Relaxed structures from a DFT study of a vacancy of N at the 180° domain wall on (10-10) in wurtzite AlN

They can include metastable forms and reference structures, such as a clean host or a free molecule. Learned potentials proposed many of the starting structures, and made any amorphous part.

The defect with the wall at one place (Al108N107, charge +1), relaxed in r2SCAN+rVV10:
215
Lattice="9.6921 0 0 0 9.6836 0 0.0002 1.6141 25.2301" pbc="T T T"
N 2.693 2.333 0.964
Al 4.629 2.333 0.977
N 7.539 2.333 0.964
Al 9.474 2.333 0.977
N 2.693 5.561 0.964
Al 4.629 5.561 0.977
N 7.539 5.561 0.965
Al 9.474 5.561 0.978
N 2.693 8.788 0.964
Al 4.629 8.788 0.977
N 7.539 8.788 0.964
Al 9.474 8.788 0.978
N 0.285 0.719 1.885
Al 2.187 0.719 1.875
N 5.131 0.719 1.885
Al 7.033 0.719 1.876
N 0.285 3.946 1.886
Al 2.187 3.947 1.875
N 5.131 3.946 1.885
Al 7.033 3.947 1.876
N 0.285 7.174 1.886
Al 2.187 7.174 1.875
N 5.131 7.175 1.886
Al 7.032 7.175 1.876
N 2.704 0.719 3.744
N 7.551 0.719 3.745
N 2.705 3.946 3.744
N 7.551 3.947 3.745
N 2.704 7.174 3.744
N 7.551 7.174 3.745
Al 4.609 0.719 3.752
Al 9.455 0.719 3.752
Al 4.609 3.947 3.752
Al 9.455 3.946 3.752
Al 4.609 7.174 3.752
Al 9.455 7.175 3.752
N 0.281 2.333 4.679
Al 2.186 2.333 4.668
N 5.128 2.333 4.679
Al 7.032 2.333 4.668
N 0.281 5.56 4.679
Al 2.186 5.56 4.668
N 5.128 5.56 4.679
Al 7.032 5.56 4.668
N 0.281 8.788 4.679
Al 2.186 8.788 4.668
N 5.128 8.788 4.679
Al 7.032 8.788 4.668
N 2.708 2.332 6.538
Al 4.61 2.332 6.545
N 7.554 2.332 6.538
Al 9.456 2.332 6.544
N 2.708 5.56 6.538
Al 4.61 5.56 6.545
N 7.554 5.56 6.538
Al 9.455 5.56 6.544
N 2.708 8.788 6.538
Al 4.61 8.788 6.545
N 7.554 8.788 6.538
Al 9.455 8.788 6.544
Al 2.205 0.718 7.443
Al 7.051 0.718 7.444
Al 2.205 3.946 7.443
Al 7.051 3.946 7.444
Al 2.206 7.174 7.443
Al 7.05 7.174 7.444
N 0.27 0.718 7.459
N 5.116 0.719 7.46
N 0.27 3.946 7.459
N 5.116 3.946 7.46
N 0.271 7.174 7.457
N 5.115 7.174 7.46
Al 0.368 0.718 9.383
N 2.303 0.718 9.387
Al 5.215 0.718 9.386
N 7.149 0.718 9.387
Al 0.368 3.946 9.383
N 2.303 3.946 9.388
Al 5.215 3.946 9.386
N 7.149 3.946 9.388
Al 0.368 7.174 9.38
N 2.303 7.174 9.388
Al 5.214 7.174 9.386
N 7.148 7.174 9.387
Al 2.811 2.332 10.283
N 4.712 2.332 10.31
Al 7.655 2.332 10.284
N 9.557 2.332 10.307
Al 2.812 5.56 10.286
N 4.712 5.559 10.309
Al 7.653 5.561 10.286
N 9.556 5.561 10.303
Al 2.811 8.788 10.286
N 4.712 8.788 10.309
Al 7.653 8.787 10.286
N 9.556 8.786 10.304
Al 0.39 5.571 12.147
Al 0.39 8.777 12.148
Al 0.392 2.332 12.154
N 2.292 2.332 12.168
Al 5.233 2.332 12.163
N 7.138 2.332 12.167
N 2.292 5.558 12.17
Al 5.233 5.562 12.163
N 7.137 5.559 12.169
N 2.292 8.789 12.17
Al 5.233 8.785 12.163
N 7.137 8.788 12.169
Al 2.813 3.943 13.082
N 4.718 3.945 13.107
Al 7.647 3.946 13.078
N 9.555 3.95 13.086
Al 2.812 7.173 13.091
N 4.715 7.173 13.1
Al 7.651 7.173 13.091
N 9.561 7.173 13.099
Al 2.812 10.404 13.083
N 4.717 10.402 13.107
Al 7.647 10.401 13.079
N 9.556 10.398 13.087
Al 0.388 4.037 14.904
Al 0.387 10.314 14.907
N 2.27 3.938 14.968
Al 5.234 3.946 14.96
N 7.16 3.939 14.966
Al 0.39 7.174 14.951
N 2.293 7.173 14.966
Al 5.23 7.174 14.956
N 7.137 7.173 14.964
N 2.27 10.409 14.968
Al 5.234 10.401 14.96
N 7.159 10.406 14.966
Al 2.806 2.332 15.896
N 4.717 2.332 15.895
Al 7.618 2.331 15.894
Al 2.814 5.565 15.903
N 4.719 5.554 15.891
Al 7.647 5.569 15.902
N 9.555 5.567 15.897
Al 2.814 8.782 15.903
N 4.718 8.793 15.891
Al 7.647 8.778 15.902
N 9.556 8.779 15.897
N 7.162 2.332 17.75
N 2.27 2.332 17.75
Al 5.236 2.332 17.762
Al 0.39 5.566 17.768
N 2.293 5.56 17.758
Al 5.233 5.561 17.762
N 7.14 5.56 17.758
Al 0.39 8.781 17.767
N 2.293 8.788 17.758
Al 5.232 8.786 17.762
N 7.139 8.787 17.758
Al 0.392 2.33 17.882
N 4.719 3.94 18.685
Al 2.815 3.956 18.7
Al 7.649 3.957 18.703
N 9.556 3.954 18.7
Al 2.812 7.174 18.7
N 4.717 7.173 18.687
Al 7.654 7.174 18.7
N 9.562 7.173 18.689
Al 2.815 10.391 18.7
N 4.719 10.407 18.685
Al 7.649 10.39 18.703
N 9.557 10.392 18.702
N 2.293 3.946 20.55
Al 5.232 3.945 20.566
N 7.138 3.946 20.552
Al 0.388 3.952 20.585
Al 0.386 7.174 20.567
N 2.293 7.174 20.552
Al 5.233 7.174 20.563
N 7.139 7.174 20.552
Al 0.388 10.395 20.585
N 2.293 10.402 20.55
Al 5.232 10.403 20.566
N 7.138 10.402 20.552
Al 2.814 2.332 21.491
N 4.716 2.332 21.485
Al 7.656 2.332 21.491
N 9.562 2.332 21.487
Al 2.814 5.562 21.491
N 4.717 5.56 21.483
Al 7.655 5.562 21.491
N 9.561 5.562 21.489
Al 2.814 8.786 21.491
N 4.717 8.788 21.483
Al 7.655 8.786 21.491
N 9.561 8.786 21.489
N 2.289 2.333 23.345
N 7.136 2.333 23.345
N 2.289 5.561 23.345
N 7.135 5.561 23.346
N 2.289 8.788 23.345
N 7.135 8.788 23.346
Al 0.388 2.333 23.369
Al 5.234 2.333 23.365
Al 0.388 5.562 23.368
Al 5.233 5.561 23.364
Al 0.388 8.787 23.368
Al 5.233 8.788 23.364
Al 2.793 3.947 24.265
N 4.727 3.947 24.266
Al 7.638 3.947 24.265
N 9.573 3.947 24.267
Al 2.793 7.174 24.265
N 4.727 7.175 24.266
Al 7.637 7.175 24.266
N 9.572 7.174 24.268
Al 2.793 10.402 24.265
N 4.727 10.402 24.266
Al 7.637 10.402 24.265
N 9.573 10.402 24.267

The defect with the wall at one place (Al108N107, charge +1), relaxed in r2SCAN+rVV10:
215
Lattice="9.6921 0 0 0 9.6836 0 0.0002 1.6141 25.2301" pbc="T T T"
N 2.706 2.331 0.969
Al 4.64 2.331 0.969
N 7.551 2.331 0.97
Al 9.486 2.331 0.962
N 2.705 5.559 0.969
Al 4.639 5.559 0.969
N 7.551 5.559 0.969
Al 9.486 5.559 0.965
N 2.705 8.787 0.969
Al 4.64 8.787 0.969
N 7.551 8.787 0.969
Al 9.486 8.787 0.965
N 0.298 0.719 1.886
Al 2.201 0.718 1.868
N 5.142 0.717 1.891
Al 7.042 0.717 1.868
N 0.298 3.944 1.885
Al 2.201 3.944 1.868
N 5.142 3.946 1.891
Al 7.042 3.945 1.868
N 0.297 7.173 1.89
Al 2.199 7.173 1.866
N 5.142 7.173 1.892
Al 7.043 7.173 1.865
Al 4.621 0.72 3.746
Al 9.464 0.728 3.73
Al 4.621 3.943 3.746
Al 9.464 3.934 3.729
N 2.716 7.173 3.749
Al 4.621 7.173 3.745
Al 9.463 7.173 3.736
N 2.717 0.717 3.751
N 7.562 0.716 3.752
N 2.717 3.945 3.751
N 7.562 3.946 3.752
N 7.562 7.173 3.75
N 0.293 2.331 4.681
Al 2.203 2.331 4.673
N 5.139 2.331 4.682
Al 7.043 2.331 4.673
N 0.299 5.555 4.669
Al 2.207 5.559 4.66
N 5.137 5.559 4.689
Al 7.042 5.561 4.664
N 0.299 8.791 4.669
Al 2.207 8.787 4.66
N 5.137 8.786 4.689
Al 7.042 8.784 4.665
N 2.717 2.331 6.546
Al 4.624 2.331 6.538
N 7.562 2.331 6.548
Al 9.464 2.331 6.534
Al 9.467 5.469 6.487
N 2.695 5.565 6.548
Al 4.62 5.559 6.542
N 7.585 5.566 6.55
N 2.694 8.781 6.548
Al 4.62 8.787 6.542
Al 9.467 8.877 6.487
N 7.585 8.78 6.55
N 0.299 0.726 7.48
Al 2.208 0.726 7.484
N 5.136 0.712 7.474
Al 7.04 0.723 7.485
N 0.299 3.937 7.48
Al 2.208 3.936 7.484
Al 7.04 3.94 7.485
N 5.136 3.95 7.474
Al 2.236 7.173 7.477
N 5.138 7.173 7.477
Al 7.048 7.173 7.478
N 2.715 0.718 9.34
Al 4.622 0.719 9.345
N 7.561 0.718 9.341
N 2.715 3.945 9.34
Al 4.622 3.944 9.345
N 7.562 3.945 9.34
N 2.693 7.173 9.333
Al 4.619 7.173 9.345
N 7.585 7.173 9.333
Al 9.464 0.724 9.35
Al 9.464 3.939 9.35
Al 9.464 7.173 9.464
N 0.293 2.331 10.272
Al 2.2 2.331 10.283
N 5.138 2.331 10.27
Al 7.042 2.332 10.283
Al 2.206 5.548 10.286
Al 7.04 5.549 10.282
N 0.298 5.55 10.284
N 5.135 5.565 10.268
N 0.298 8.796 10.284
Al 2.206 8.798 10.285
N 5.135 8.782 10.268
Al 7.04 8.797 10.282
N 2.715 2.332 12.135
Al 4.622 2.332 12.146
N 7.562 2.332 12.135
Al 9.468 2.332 12.149
N 2.716 5.56 12.134
Al 4.623 5.56 12.149
N 7.562 5.559 12.133
N 2.716 8.787 12.134
Al 4.623 8.786 12.149
N 7.562 8.787 12.133
Al 9.466 5.553 12.168
Al 9.466 8.794 12.168
N 0.294 3.943 13.071
Al 2.199 3.944 13.074
N 5.138 3.946 13.066
Al 7.041 3.943 13.073
N 0.292 7.173 13.069
Al 2.198 7.173 13.073
N 5.138 7.173 13.067
Al 7.041 7.173 13.073
N 0.294 10.404 13.071
Al 2.199 10.403 13.074
N 5.138 10.401 13.066
Al 7.041 10.403 13.073
N 2.72 3.946 14.928
Al 4.621 3.946 14.947
N 7.565 3.946 14.927
N 2.719 7.173 14.927
Al 4.62 7.173 14.948
N 7.565 7.173 14.927
N 2.719 10.401 14.928
Al 4.621 10.401 14.947
N 7.565 10.401 14.927
Al 9.467 3.944 14.951
Al 9.467 7.173 14.951
Al 9.467 10.403 14.951
Al 2.217 2.332 15.848
N 5.127 2.332 15.848
Al 7.062 2.332 15.847
N 0.282 5.559 15.849
Al 2.217 5.559 15.848
N 5.127 5.559 15.848
Al 7.062 5.559 15.847
N 0.282 8.788 15.849
Al 2.217 8.787 15.848
N 5.127 8.787 15.848
Al 7.062 8.787 15.847
N 0.282 2.332 15.851
Al 0.38 2.332 17.791
N 2.315 2.332 17.777
Al 5.226 2.332 17.789
N 7.161 2.332 17.776
Al 0.38 5.559 17.79
N 2.315 5.56 17.777
Al 5.226 5.559 17.789
N 7.161 5.559 17.776
Al 0.38 8.787 17.79
N 2.315 8.787 17.776
Al 5.226 8.787 17.789
N 7.161 8.787 17.776
Al 2.822 3.946 18.688
N 4.723 3.946 18.698
Al 7.667 3.946 18.688
N 9.569 3.946 18.698
Al 2.822 7.173 18.688
N 4.723 7.173 18.698
Al 7.668 7.173 18.688
N 9.569 7.173 18.698
Al 2.822 10.401 18.688
N 4.723 10.401 18.698
Al 7.667 10.401 18.688
N 9.569 10.401 18.698
Al 0.399 3.946 20.565
N 2.304 3.946 20.557
Al 5.245 3.946 20.565
N 7.15 3.946 20.557
Al 0.399 7.173 20.564
N 2.304 7.173 20.557
Al 5.245 7.173 20.565
N 7.15 7.173 20.557
Al 0.399 10.401 20.565
N 2.304 10.401 20.557
Al 5.245 10.401 20.565
N 7.15 10.401 20.557
Al 2.822 2.332 21.48
N 4.727 2.332 21.491
Al 7.668 2.332 21.48
N 9.573 2.332 21.491
Al 2.822 5.559 21.48
N 4.727 5.559 21.491
Al 7.668 5.559 21.48
N 9.573 5.56 21.491
Al 2.822 8.787 21.48
N 4.727 8.787 21.491
Al 7.668 8.787 21.48
N 9.573 8.787 21.491
N 7.146 2.331 23.35
N 7.146 5.56 23.35
Al 0.399 2.331 23.356
N 2.3 2.332 23.35
Al 5.245 2.331 23.357
Al 0.399 5.56 23.356
N 2.301 5.559 23.35
Al 5.245 5.56 23.357
Al 0.399 8.787 23.356
N 2.3 8.787 23.35
Al 5.245 8.787 23.357
N 7.146 8.787 23.35
Al 2.804 3.946 24.256
N 4.739 3.946 24.272
Al 7.648 3.946 24.255
N 9.583 3.946 24.269
Al 2.804 7.173 24.256
N 4.739 7.173 24.272
Al 7.649 7.173 24.255
N 9.584 7.173 24.271
Al 2.804 10.401 24.256
N 4.739 10.401 24.272
Al 7.649 10.401 24.255
N 9.584 10.401 24.271

The defect with the wall at one place (Al108N107, charge +1), relaxed in r2SCAN+rVV10:
215
Lattice="9.6921 0 0 0 9.6836 0 0.0002 1.6141 25.2301" pbc="T T T"
N 2.693 2.332 0.965
Al 4.628 2.332 0.973
N 7.539 2.332 0.965
Al 9.474 2.332 0.973
N 2.693 5.56 0.965
Al 4.628 5.56 0.973
N 7.539 5.56 0.965
Al 9.474 5.56 0.973
N 2.693 8.788 0.965
Al 4.628 8.788 0.973
N 7.539 8.788 0.965
Al 9.474 8.788 0.973
N 0.285 0.718 1.886
Al 2.187 0.718 1.871
N 5.131 0.718 1.886
Al 7.032 0.718 1.872
N 0.285 3.946 1.886
Al 2.187 3.946 1.871
N 5.131 3.946 1.886
Al 7.032 3.946 1.871
N 0.285 7.174 1.886
Al 2.187 7.174 1.871
N 5.131 7.174 1.886
Al 7.032 7.174 1.871
N 2.704 0.718 3.745
Al 4.609 0.718 3.748
N 7.55 0.718 3.746
Al 9.455 0.718 3.747
N 2.704 3.946 3.745
Al 4.609 3.946 3.748
N 7.55 3.946 3.745
Al 9.455 3.946 3.747
N 2.704 7.174 3.745
Al 4.609 7.174 3.748
N 7.55 7.174 3.745
Al 9.455 7.174 3.747
N 0.281 2.332 4.679
Al 2.186 2.332 4.663
N 5.128 2.332 4.68
Al 7.032 2.332 4.664
N 0.282 5.56 4.677
Al 2.186 5.56 4.663
N 5.127 5.56 4.68
Al 7.032 5.56 4.664
N 0.281 8.788 4.679
Al 2.186 8.788 4.663
N 5.127 8.788 4.68
Al 7.032 8.787 4.664
N 2.708 2.332 6.538
Al 4.61 2.332 6.541
N 7.554 2.332 6.539
Al 9.455 2.332 6.539
N 2.709 5.56 6.538
Al 4.61 5.56 6.541
N 7.553 5.56 6.539
Al 9.454 5.56 6.536
N 2.708 8.788 6.538
Al 4.61 8.788 6.541
N 7.554 8.787 6.539
Al 9.455 8.787 6.539
Al 2.207 0.718 7.437
Al 7.049 0.718 7.438
Al 2.209 3.946 7.438
Al 7.048 3.946 7.441
Al 2.209 7.174 7.438
Al 7.048 7.173 7.441
N 0.271 0.718 7.459
N 5.115 0.718 7.462
N 0.272 3.947 7.455
N 5.114 3.945 7.461
N 0.272 7.172 7.455
N 5.114 7.174 7.461
Al 0.371 0.718 9.376
N 2.302 0.718 9.387
Al 5.214 0.718 9.385
N 7.149 0.718 9.387
N 2.301 3.945 9.39
Al 5.213 3.948 9.385
N 7.148 3.946 9.389
Al 0.368 3.957 9.37
Al 0.368 7.163 9.37
N 2.301 7.175 9.39
Al 5.213 7.171 9.386
N 7.148 7.174 9.389
Al 2.813 2.33 10.281
N 4.713 2.331 10.315
Al 7.649 2.332 10.278
N 9.552 2.336 10.294
Al 2.812 5.56 10.29
N 4.711 5.56 10.308
Al 7.651 5.56 10.291
N 9.556 5.56 10.307
Al 2.813 8.79 10.282
N 4.713 8.788 10.315
Al 7.649 8.787 10.278
N 9.552 8.783 10.294
Al 0.388 2.42 12.114
Al 0.388 8.7 12.114
N 2.268 2.324 12.173
Al 5.235 2.332 12.169
N 7.159 2.326 12.171
Al 0.391 5.56 12.16
N 2.292 5.56 12.171
Al 5.231 5.56 12.165
N 7.136 5.56 12.169
N 2.268 8.795 12.173
Al 5.235 8.787 12.169
N 7.159 8.793 12.171
N 4.717 3.941 13.097
Al 2.812 3.951 13.107
Al 7.645 3.955 13.106
N 9.554 3.954 13.103
Al 2.812 7.169 13.107
N 4.717 7.179 13.097
Al 7.645 7.165 13.106
N 9.555 7.165 13.102
Al 2.804 10.402 13.1
N 4.715 10.402 13.1
Al 7.617 10.402 13.098
N 2.292 3.946 14.964
Al 5.232 3.947 14.968
N 7.138 3.946 14.964
Al 0.39 3.953 14.974
Al 0.39 7.167 14.973
N 2.292 7.174 14.963
Al 5.232 7.172 14.968
N 7.138 7.173 14.964
N 2.269 10.402 14.956
Al 5.235 10.402 14.968
N 7.161 10.402 14.956
Al 0.391 10.401 15.09
Al 2.814 2.342 15.906
N 4.718 2.326 15.891
Al 7.647 2.344 15.909
N 9.555 2.341 15.907
Al 2.811 5.56 15.906
N 4.716 5.56 15.893
Al 7.653 5.56 15.906
N 9.56 5.56 15.895
Al 2.814 8.777 15.905
N 4.718 8.793 15.891
Al 7.647 8.776 15.909
N 9.555 8.779 15.907
Al 0.388 2.339 17.79
N 2.292 2.332 17.756
Al 5.231 2.331 17.771
N 7.137 2.332 17.758
Al 0.386 5.56 17.771
N 2.292 5.56 17.758
Al 5.232 5.56 17.767
N 7.138 5.56 17.758
Al 0.388 8.781 17.79
N 2.292 8.788 17.756
Al 5.231 8.789 17.771
N 7.137 8.788 17.758
Al 2.811 3.948 18.7
N 4.716 3.946 18.689
Al 7.653 3.948 18.701
N 9.559 3.949 18.694
Al 2.811 7.172 18.7
N 4.716 7.174 18.689
Al 7.653 7.172 18.701
N 9.56 7.171 18.694
Al 2.811 10.402 18.7
N 4.716 10.402 18.69
Al 7.653 10.402 18.7
N 9.561 10.402 18.692
Al 0.386 3.947 20.568
N 2.292 3.946 20.553
Al 5.231 3.946 20.564
N 7.138 3.946 20.554
Al 0.386 7.173 20.568
N 2.292 7.174 20.553
Al 5.231 7.174 20.564
N 7.138 7.174 20.554
Al 0.386 10.402 20.569
N 2.292 10.402 20.553
Al 5.232 10.402 20.565
N 7.138 10.402 20.553
Al 2.812 2.332 21.488
N 4.715 2.332 21.486
Al 7.657 2.332 21.488
N 9.561 2.333 21.487
Al 2.812 5.56 21.488
N 4.715 5.56 21.486
Al 7.656 5.56 21.488
N 9.561 5.56 21.489
Al 2.812 8.788 21.488
N 4.715 8.788 21.486
Al 7.657 8.788 21.488
N 9.561 8.787 21.487
N 2.289 2.332 23.346
N 7.135 2.332 23.346
N 2.289 5.56 23.346
N 7.135 5.56 23.347
N 2.289 8.788 23.346
N 7.135 8.788 23.346
Al 0.387 2.332 23.363
Al 5.233 2.332 23.362
Al 0.387 5.56 23.363
Al 5.233 5.56 23.362
Al 0.387 8.788 23.363
Al 5.233 8.788 23.362
Al 2.792 3.946 24.261
N 4.727 3.946 24.267
Al 7.637 3.946 24.262
N 9.573 3.946 24.268
Al 2.792 7.174 24.261
N 4.727 7.174 24.267
Al 7.638 7.174 24.262
N 9.572 7.174 24.268
Al 2.792 10.402 24.261
N 4.727 10.402 24.267
Al 7.637 10.402 24.261
N 9.572 10.402 24.267

The defect with the wall at one place (Al108N107, charge +1), relaxed in r2SCAN+rVV10:
215
Lattice="9.6921 0 0 0 9.6836 0 0.0002 1.6141 25.2301" pbc="T T T"
N 2.693 2.332 0.965
Al 4.628 2.332 0.973
N 7.539 2.332 0.965
Al 9.474 2.332 0.973
N 2.693 5.56 0.965
Al 4.628 5.56 0.973
N 7.539 5.56 0.965
Al 9.474 5.56 0.973
N 2.693 8.788 0.965
Al 4.628 8.788 0.973
N 7.539 8.788 0.965
Al 9.474 8.788 0.973
N 0.285 0.718 1.886
Al 2.187 0.718 1.872
N 5.131 0.718 1.886
Al 7.032 0.718 1.872
N 0.285 3.946 1.885
Al 2.187 3.946 1.872
N 5.131 3.946 1.886
Al 7.032 3.946 1.872
N 0.285 7.174 1.885
Al 2.187 7.174 1.872
N 5.131 7.174 1.886
Al 7.032 7.174 1.872
N 2.704 0.718 3.746
Al 4.608 0.718 3.747
N 7.55 0.718 3.745
Al 9.454 0.718 3.746
N 2.704 3.946 3.746
Al 4.608 3.946 3.747
N 7.55 3.946 3.745
Al 9.454 3.946 3.745
N 2.704 7.174 3.746
Al 4.608 7.174 3.747
N 7.55 7.174 3.745
Al 9.454 7.174 3.745
N 0.281 2.332 4.678
Al 2.188 2.332 4.668
N 5.127 2.332 4.68
Al 7.034 2.332 4.667
N 0.282 5.56 4.676
Al 2.189 5.56 4.669
N 5.127 5.56 4.68
Al 7.033 5.56 4.667
N 0.281 8.787 4.678
Al 2.188 8.787 4.668
N 5.127 8.788 4.68
Al 7.034 8.787 4.667
N 2.704 2.332 6.542
Al 4.611 2.332 6.537
N 7.55 2.332 6.541
Al 9.457 2.333 6.533
N 2.705 5.56 6.543
Al 4.611 5.56 6.537
N 7.55 5.56 6.54
Al 9.457 5.56 6.53
N 2.704 8.787 6.542
Al 4.611 8.787 6.537
N 7.55 8.787 6.541
Al 9.457 8.787 6.533
N 0.283 0.718 7.471
Al 2.188 0.718 7.455
N 5.126 0.718 7.478
Al 7.03 0.718 7.453
N 0.282 3.947 7.47
Al 2.187 3.946 7.458
N 5.126 3.945 7.477
Al 7.029 3.947 7.455
N 0.282 7.172 7.47
Al 2.187 7.174 7.459
N 5.126 7.174 7.477
Al 7.029 7.173 7.455
N 2.71 0.718 9.337
Al 4.615 0.718 9.338
N 7.555 0.718 9.329
Al 9.452 0.718 9.32
N 2.708 3.942 9.339
Al 4.611 3.946 9.336
N 7.553 3.948 9.332
Al 9.451 3.958 9.32
N 2.708 7.178 9.339
Al 4.611 7.173 9.336
N 7.553 7.171 9.332
Al 9.451 7.162 9.32
N 0.265 2.337 10.237
Al 2.206 2.327 10.232
Al 7.056 2.332 10.226
Al 2.211 5.56 10.24
Al 7.045 5.56 10.239
N 0.266 8.783 10.237
Al 2.205 8.792 10.232
Al 7.056 8.787 10.225
N 5.123 2.332 10.264
N 0.273 5.56 10.254
N 5.111 5.56 10.255
N 5.122 8.788 10.264
Al 0.344 2.407 12.135
Al 0.343 8.713 12.136
N 2.259 2.321 12.194
Al 5.224 2.33 12.184
N 7.185 2.326 12.181
Al 0.371 5.56 12.179
N 2.302 5.56 12.187
Al 5.205 5.56 12.181
N 7.141 5.56 12.184
N 2.259 8.798 12.194
Al 5.224 8.789 12.184
N 7.184 8.793 12.18
Al 2.807 3.946 13.101
N 4.711 3.936 13.097
Al 7.646 3.959 13.102
N 9.548 3.957 13.109
Al 2.807 7.174 13.101
N 4.711 7.183 13.097
Al 7.646 7.161 13.102
N 9.548 7.163 13.108
Al 2.801 10.402 13.094
N 4.711 10.402 13.098
Al 7.639 10.402 13.089
N 7.167 10.402 14.949
N 2.292 3.946 14.964
Al 5.232 3.947 14.97
N 7.136 3.947 14.963
Al 0.391 3.954 14.977
Al 0.391 7.166 14.977
N 2.292 7.175 14.964
Al 5.232 7.173 14.97
N 7.137 7.173 14.963
N 2.27 10.402 14.958
Al 5.24 10.402 14.967
Al 0.399 10.402 15.11
Al 2.815 2.343 15.905
N 4.72 2.325 15.889
Al 7.646 2.344 15.907
N 9.555 2.342 15.909
Al 2.81 5.56 15.904
N 4.715 5.56 15.891
Al 7.651 5.56 15.905
N 9.56 5.56 15.897
Al 2.815 8.777 15.905
N 4.72 8.795 15.889
Al 7.646 8.776 15.906
N 9.555 8.778 15.909
Al 0.389 2.34 17.793
N 2.293 2.332 17.756
Al 5.232 2.331 17.771
N 7.138 2.332 17.757
Al 0.387 5.56 17.772
N 2.292 5.56 17.758
Al 5.232 5.56 17.767
N 7.138 5.56 17.758
Al 0.389 8.78 17.793
N 2.293 8.788 17.756
Al 5.232 8.789 17.771
N 7.138 8.789 17.757
Al 2.812 3.949 18.7
N 4.716 3.946 18.688
Al 7.652 3.948 18.701
N 9.559 3.949 18.695
Al 2.812 7.171 18.7
N 4.716 7.175 18.688
Al 7.652 7.172 18.7
N 9.559 7.171 18.695
Al 2.812 10.402 18.7
N 4.716 10.402 18.69
Al 7.654 10.402 18.7
N 9.562 10.402 18.692
Al 0.386 3.948 20.569
N 2.292 3.946 20.553
Al 5.231 3.946 20.564
N 7.138 3.946 20.554
Al 0.386 7.172 20.569
N 2.292 7.174 20.553
Al 5.231 7.174 20.564
N 7.138 7.174 20.554
Al 0.386 10.402 20.57
N 2.292 10.402 20.553
Al 5.232 10.402 20.565
N 7.139 10.402 20.553
Al 2.812 2.332 21.488
N 4.716 2.332 21.486
Al 7.657 2.333 21.488
N 9.561 2.333 21.487
Al 2.812 5.56 21.488
N 4.715 5.56 21.486
Al 7.656 5.56 21.488
N 9.561 5.56 21.489
Al 2.812 8.788 21.488
N 4.715 8.788 21.486
Al 7.657 8.788 21.488
N 9.561 8.788 21.487
N 2.289 2.332 23.346
N 7.135 2.332 23.346
N 2.289 5.56 23.346
N 7.134 5.56 23.346
N 2.289 8.788 23.346
N 7.135 8.788 23.346
Al 0.387 2.332 23.363
Al 5.233 2.332 23.362
Al 0.387 5.56 23.363
Al 5.233 5.56 23.362
Al 0.387 8.788 23.363
Al 5.233 8.788 23.362
Al 2.792 3.946 24.262
N 4.726 3.946 24.267
Al 7.637 3.946 24.262
N 9.572 3.946 24.268
Al 2.792 7.174 24.262
N 4.726 7.174 24.267
Al 7.637 7.174 24.262
N 9.572 7.174 24.268
Al 2.792 10.402 24.262
N 4.727 10.402 24.267
Al 7.637 10.402 24.262
N 9.572 10.402 24.267
